Relaxed structures from a DFT study of these cases:
- an inhibitor layer of 3-hexyne (bound by hexyne + H* → C6H11*) on amorphous WO3 with 4.1 OH per nm² (a model of tungsten's native oxide)
- a full inhibitor layer of 3-hexyne (bound by hexyne + H* → C6H11*) on amorphous WO3 with 4.1 OH per nm² (a model of tungsten's native oxide)

They can include metastable forms and reference structures, such as a clean host or a free molecule. Learned potentials proposed many of the starting structures, and made any amorphous part.

A slab (C24H46O75W24), relaxed in r2SCAN+rVV10 with the first 41 atoms held:
169
Lattice="13 0 0 -6.5 11.2583 0 0 0 30" pbc="T T F"
O 9.265 6.312 6
O 4.03 7.802 6.834
O 5.083 1.396 6.901
O 6.802 7.093 6.995
W 8.525 6.497 7.505
O 9.619 2.319 7.848
W 5.19 7.299 7.954
O -4.59 11.031 8.09
O 8.461 4.839 8.161
O -3.351 7.589 8.39
W 5.209 1.922 8.495
O -0.436 8.037 8.541
O 4.078 3.421 8.591
O 6.772 2.964 8.651
O 0 2.267 8.779
O 4.562 5.848 8.786
O 1.914 5.646 9.039
W 8.707 3.062 9.056
O 5.324 8.605 9.173
O 6.236 0.538 9.312
O -2.498 9.727 9.434
O 3.776 1.086 9.534
O 7.17 6.813 9.628
W -1.751 8.041 9.59
W 3.143 4.679 9.686
W -3.952 10.958 9.659
O -5.116 9.355 10.006
O -2.032 6.262 10.066
O 8.383 1.628 10.191
O 9.856 3.882 10.182
O 2.038 3.284 10.321
W 0.402 2.379 10.408
O 1.269 0.734 10.642
W 6.707 8.163 10.662
O -0.513 4.042 10.75
W 7.045 0.512 11.014
O 11.819 1.503 11.228
O 2.555 7.682 11.188
O 1.342 10.29 11.179
O 3.686 5.254 11.291
O -0.996 8.367 11.286
O 5.685 9.828 11.32
W -1.936 4.948 11.436
O 5.268 7.297 11.638
O 5.365 0.194 11.729
O -3.502 10.382 11.775
O 9.237 5.754 11.967
O 7.752 7.908 12.194
W 5.135 11.238 12.221
O -1.015 6.103 12.443
W 3.569 7.031 12.379
O 7.28 1.624 12.53
O 3.221 1.668 12.637
O 3.482 11.005 12.721
O 0.646 2.798 12.825
O 10.579 3.74 12.769
W 3.889 0.134 12.933
W -0.708 8.165 13.186
W 8.749 6.788 13.339
O -2.717 7.701 13.428
O 1.004 8.687 13.36
O 2.322 6.057 13.511
O 3.604 8.469 13.563
O -1.36 9.71 13.66
O 6.138 11.25 13.668
O 7.216 5.916 13.986
O 4.614 5.887 14.076
O 5.306 0.944 14.211
O 6.207 3.483 14.278
W 6.864 1.794 14.373
W 2.437 9.761 14.446
O 8.681 2.771 14.513
W 0.753 3.267 14.495
O 9.648 5.428 14.528
O -3.66 10.866 14.537
O 1.435 11.251 14.452
O 2.651 3.51 14.595
W 10.195 3.682 14.671
O -0.853 4.117 14.704
O 10.994 1.816 14.754
O -0.559 7.185 14.837
O 8.208 8.15 14.901
W 3.159 5.266 15.076
H -1.339 6.655 15.065
O 4.013 10.483 15.332
W 6.23 5.143 15.394
O 0.486 1.816 15.492
H 0.562 5.761 15.499
O 1.18 5.004 15.591
W -4.597 9.762 15.626
W 11.821 0.493 15.67
O 1.888 8.977 15.841
O 4.546 4.419 16.042
O 6.796 10.49 16.075
O 6.943 1.689 16.218
O 7.424 4.525 16.44
O 5.955 6.732 16.357
O 10.335 3.83 16.541
O 3.027 6.504 16.464
H 4.264 1.607 16.63
H -3.059 6.313 16.656
H -0.85 10.796 16.881
H 4.688 8.733 17.102
O -3.714 9.548 17.072
O 11.488 0.906 17.288
C -2.005 4.686 17.387
C -2.3 5.993 17.361
C 6.885 1.161 17.463
C 6.258 7.427 17.486
C 4.399 1.15 17.612
H 8.161 6.518 17.594
H 1.289 7.955 17.608
C 5.675 0.305 17.663
H -0.411 3.33 17.69
H 3.526 0.535 17.833
C 2.747 6.492 17.816
H -1.884 8.016 17.81
C 5.502 8.495 17.782
H 8.571 2.236 17.975
H 2.549 3.689 17.97
H 4.479 5.299 18.141
H -0.6 6.908 18.243
C -1.684 7.035 18.245
C 7.818 1.543 18.345
H 4.454 1.954 18.347
C -1.028 4.008 18.288
C 7.424 6.932 18.281
C 1.811 7.311 18.303
C 3.536 5.517 18.635
H 6.214 10.308 18.611
H -0.751 11.046 18.62
H -0.362 4.769 18.704
H 7.895 7.792 18.761
H 3.718 10.252 18.85
C 2.772 4.219 18.899
H 6.655 4.979 18.856
H 10.648 2.446 18.996
C 5.704 9.398 18.951
C 7.072 5.871 19.324
C -1.698 3.212 19.41
H 1.827 4.419 19.406
H 3.36 3.549 19.528
H 0.037 9.032 19.473
H 3.782 5.996 19.586
C 4.38 9.801 19.593
C -2.191 7.014 19.69
H -3.273 7.136 19.726
H 6.356 8.935 19.695
C 7.869 1.186 19.79
C 1.449 7.419 19.753
H 7.971 5.562 19.862
H 1.658 9.568 19.89
H 7.136 0.414 20.028
H 8.854 0.765 20.022
H -0.946 2.708 20.02
H 0.691 6.668 20.015
H 3.872 8.931 20.013
H 10.714 3.867 20.056
H 6.352 6.254 20.05
C 0.909 8.804 20.09
H -1.948 6.069 20.179
H -1.744 7.821 20.272
H 2.311 7.188 20.387
H 4.537 10.529 20.392
H 6.642 2.825 20.517
H 8.363 3.192 20.462
C 7.637 2.408 20.683
H 0.614 8.876 21.138
H 7.73 2.145 21.739

A slab (H6O75W24), relaxed in r2SCAN+rVV10 with the first 41 atoms held:
105
Lattice="13 0 0 -6.5 11.2583 0 0 0 30" pbc="T T F"
O 9.265 6.312 6
O 4.03 7.802 6.834
O 5.083 1.396 6.901
O 6.802 7.093 6.995
W 8.525 6.497 7.505
O 9.619 2.319 7.848
W 5.19 7.299 7.954
O -4.59 11.031 8.09
O 8.461 4.839 8.161
O -3.351 7.589 8.39
W 5.209 1.922 8.495
O -0.436 8.037 8.541
O 4.078 3.421 8.591
O 6.772 2.964 8.651
O 0 2.267 8.779
O 4.562 5.848 8.786
O 1.914 5.646 9.039
W 8.707 3.062 9.056
O 5.324 8.605 9.173
O 6.236 0.538 9.312
O -2.498 9.727 9.434
O 3.776 1.086 9.534
O 7.17 6.813 9.628
W -1.751 8.041 9.59
W 3.143 4.679 9.686
W -3.952 10.958 9.659
O -5.116 9.355 10.006
O -2.032 6.262 10.066
O 8.383 1.628 10.191
O 9.856 3.882 10.182
O 2.038 3.284 10.321
W 0.402 2.379 10.408
O 1.269 0.734 10.642
W 6.707 8.163 10.662
O -0.513 4.042 10.75
W 7.045 0.512 11.014
O 11.819 1.503 11.228
O 2.555 7.682 11.188
O 1.342 10.29 11.179
O 3.686 5.254 11.291
O -0.996 8.367 11.286
O 5.69 9.833 11.317
W -1.932 4.936 11.452
O 5.275 7.296 11.643
O 5.376 0.181 11.74
O -3.501 10.406 11.774
O 9.241 5.733 12.032
O 7.751 7.88 12.194
W 5.131 11.235 12.227
O -1.005 6.109 12.441
W 3.578 7.037 12.367
O 7.246 1.666 12.513
O 3.256 1.703 12.619
O 3.48 10.959 12.722
O 10.629 3.736 12.774
W 3.881 0.157 12.944
O 0.646 2.83 12.857
W -0.717 8.162 13.179
W 8.741 6.803 13.368
O -2.71 7.678 13.433
O 0.999 8.68 13.368
O 2.38 5.998 13.467
O 3.577 8.442 13.581
O -1.388 9.695 13.651
O 6.136 11.209 13.672
O 4.664 5.836 14.107
O 7.255 5.864 14.052
O 5.31 0.919 14.229
W 6.804 1.892 14.331
O 8.627 2.887 14.34
O 7.946 0.006 14.432
O 6.082 3.475 14.39
W 0.726 3.257 14.537
W 2.41 9.774 14.451
O -3.727 10.931 14.508
O 9.688 5.45 14.646
O 10.958 1.766 14.655
O 2.608 3.505 14.719
W 10.159 3.704 14.7
O -0.898 4.079 14.775
O -0.571 7.17 14.835
O 8.192 8.215 14.826
W 3.1 5.308 15.11
H -1.385 6.692 15.054
O 3.977 10.463 15.34
H 0.494 5.801 15.419
O 0.44 1.783 15.494
O 1.119 5.049 15.546
W 6.103 5.472 15.482
W -4.66 9.816 15.601
W 11.771 0.503 15.663
O 1.814 9.016 15.872
O 6.716 10.49 16.126
O 7.109 1.79 16.226
O 4.452 4.681 16.203
O 2.892 6.76 16.194
H 2.293 7.553 16.221
O 6.105 6.962 16.287
O 10.167 3.494 16.545
H 7.508 1.015 16.633
O 7.194 4.515 16.63
H 7.3 3.54 16.663
O -3.733 9.597 17.002
H 10.559 2.767 17.067
O 11.341 1.067 17.221

A slab (C18H36O75W24), relaxed in r2SCAN+rVV10 with the first 41 atoms held:
153
Lattice="13 0 0 -6.5 11.2583 0 0 0 30" pbc="T T F"
O 9.265 6.312 6
O 4.03 7.802 6.834
O 5.083 1.396 6.901
O 6.802 7.093 6.995
W 8.525 6.497 7.505
O 9.619 2.319 7.848
W 5.19 7.299 7.954
O -4.59 11.031 8.09
O 8.461 4.839 8.161
O -3.351 7.589 8.39
W 5.209 1.922 8.495
O -0.436 8.037 8.541
O 4.078 3.421 8.591
O 6.772 2.964 8.651
O 0 2.267 8.779
O 4.562 5.848 8.786
O 1.914 5.646 9.039
W 8.707 3.062 9.056
O 5.324 8.605 9.173
O 6.236 0.538 9.312
O -2.498 9.727 9.434
O 3.776 1.086 9.534
O 7.17 6.813 9.628
W -1.751 8.041 9.59
W 3.143 4.679 9.686
W -3.952 10.958 9.659
O -5.116 9.355 10.006
O -2.032 6.262 10.066
O 8.383 1.628 10.191
O 9.856 3.882 10.182
O 2.038 3.284 10.321
W 0.402 2.379 10.408
O 1.269 0.734 10.642
W 6.707 8.163 10.662
O -0.513 4.042 10.75
W 7.045 0.512 11.014
O 11.819 1.503 11.228
O 2.555 7.682 11.188
O 1.342 10.29 11.179
O 3.686 5.254 11.291
O -0.996 8.367 11.286
O 5.688 9.833 11.329
W -1.937 4.946 11.444
O 5.268 7.302 11.635
O 5.368 0.2 11.731
O -3.498 10.389 11.776
O 9.241 5.759 11.968
O 7.752 7.91 12.192
W 5.121 11.239 12.224
O -1.012 6.104 12.442
W 3.57 7.024 12.373
O 7.288 1.618 12.544
O 3.227 1.677 12.636
O 3.47 10.984 12.736
O 0.639 2.794 12.846
O 10.58 3.752 12.789
W 3.888 0.142 12.937
W -0.706 8.174 13.18
W 8.757 6.797 13.338
O -2.71 7.712 13.414
O 1.009 8.693 13.369
O 2.327 6.021 13.463
O 3.589 8.451 13.582
O 12.612 0.003 13.677
O -1.356 9.717 13.661
O 4.629 5.819 14.01
O 7.229 5.906 13.979
O 5.311 0.942 14.211
O 6.163 3.48 14.317
W 6.859 1.809 14.382
O 8.668 2.806 14.534
W 0.752 3.252 14.518
O 9.66 5.46 14.54
W 2.44 9.757 14.464
O -3.67 10.877 14.534
O 1.44 11.236 14.468
O 2.632 3.486 14.63
W 10.193 3.71 14.701
O -0.863 4.105 14.729
O 10.961 1.821 14.81
O -0.555 7.184 14.824
O 8.206 8.16 14.884
W 3.172 5.279 15.049
H -1.329 6.639 15.04
O 4.006 10.468 15.337
W 6.235 5.173 15.396
O 0.459 1.799 15.52
H 0.547 5.755 15.465
O 1.179 5.012 15.561
W -4.603 9.766 15.623
W 11.812 0.497 15.699
O 1.878 8.947 15.872
O 4.516 4.535 16.106
O 6.786 10.481 16.086
O 6.936 1.673 16.222
O 3.003 6.681 16.225
H 2.406 7.473 16.213
O 6.001 6.771 16.33
O 7.412 4.523 16.439
H 4.253 1.719 16.644
O 10.341 3.893 16.567
H -2.816 6.415 16.718
H -0.979 10.828 16.81
H 4.716 8.749 17.018
O -3.705 9.542 17.057
O 11.463 0.868 17.322
C 6.851 1.093 17.445
C -1.882 4.682 17.386
C -2.04 6.013 17.365
C 6.207 7.404 17.517
H -0.974 7.83 17.533
C 5.594 0.304 17.621
C 4.36 1.214 17.606
H -0.486 3.115 17.663
H 3.46 0.628 17.79
H 8.057 6.404 17.8
C 5.443 8.473 17.776
H 8.606 2.037 17.977
C -1.275 7.002 18.186
C 7.819 1.373 18.328
C -0.967 3.892 18.263
H 4.438 1.983 18.378
C 7.248 6.809 18.411
H -0.181 4.546 18.642
H -0.352 6.556 18.564
H -0.858 11.003 18.556
H 6.244 4.902 18.731
H 3.485 10.109 18.751
H 5.969 10.257 18.787
H 7.682 7.606 19.016
H -2.976 8.085 18.984
C 5.478 9.301 19.011
H 10.505 2.575 19.058
C 6.691 5.707 19.316
C -1.713 3.236 19.428
C -2.09 7.569 19.352
C 4.066 9.593 19.519
C 7.868 0.945 19.753
H 3.542 8.67 19.775
H 6.07 8.817 19.791
H 7.178 0.118 19.939
H 7.489 5.273 19.92
H -1.496 8.287 19.922
H 8.871 0.572 19.976
H -1.029 2.635 20.029
H 5.928 6.107 19.987
H -2.408 6.773 20.028
H -2.167 3.994 20.07
H 4.097 10.229 20.406
H 6.546 2.485 20.534
H 8.249 2.933 20.538
C 7.556 2.107 20.702
H 7.64 1.794 21.745
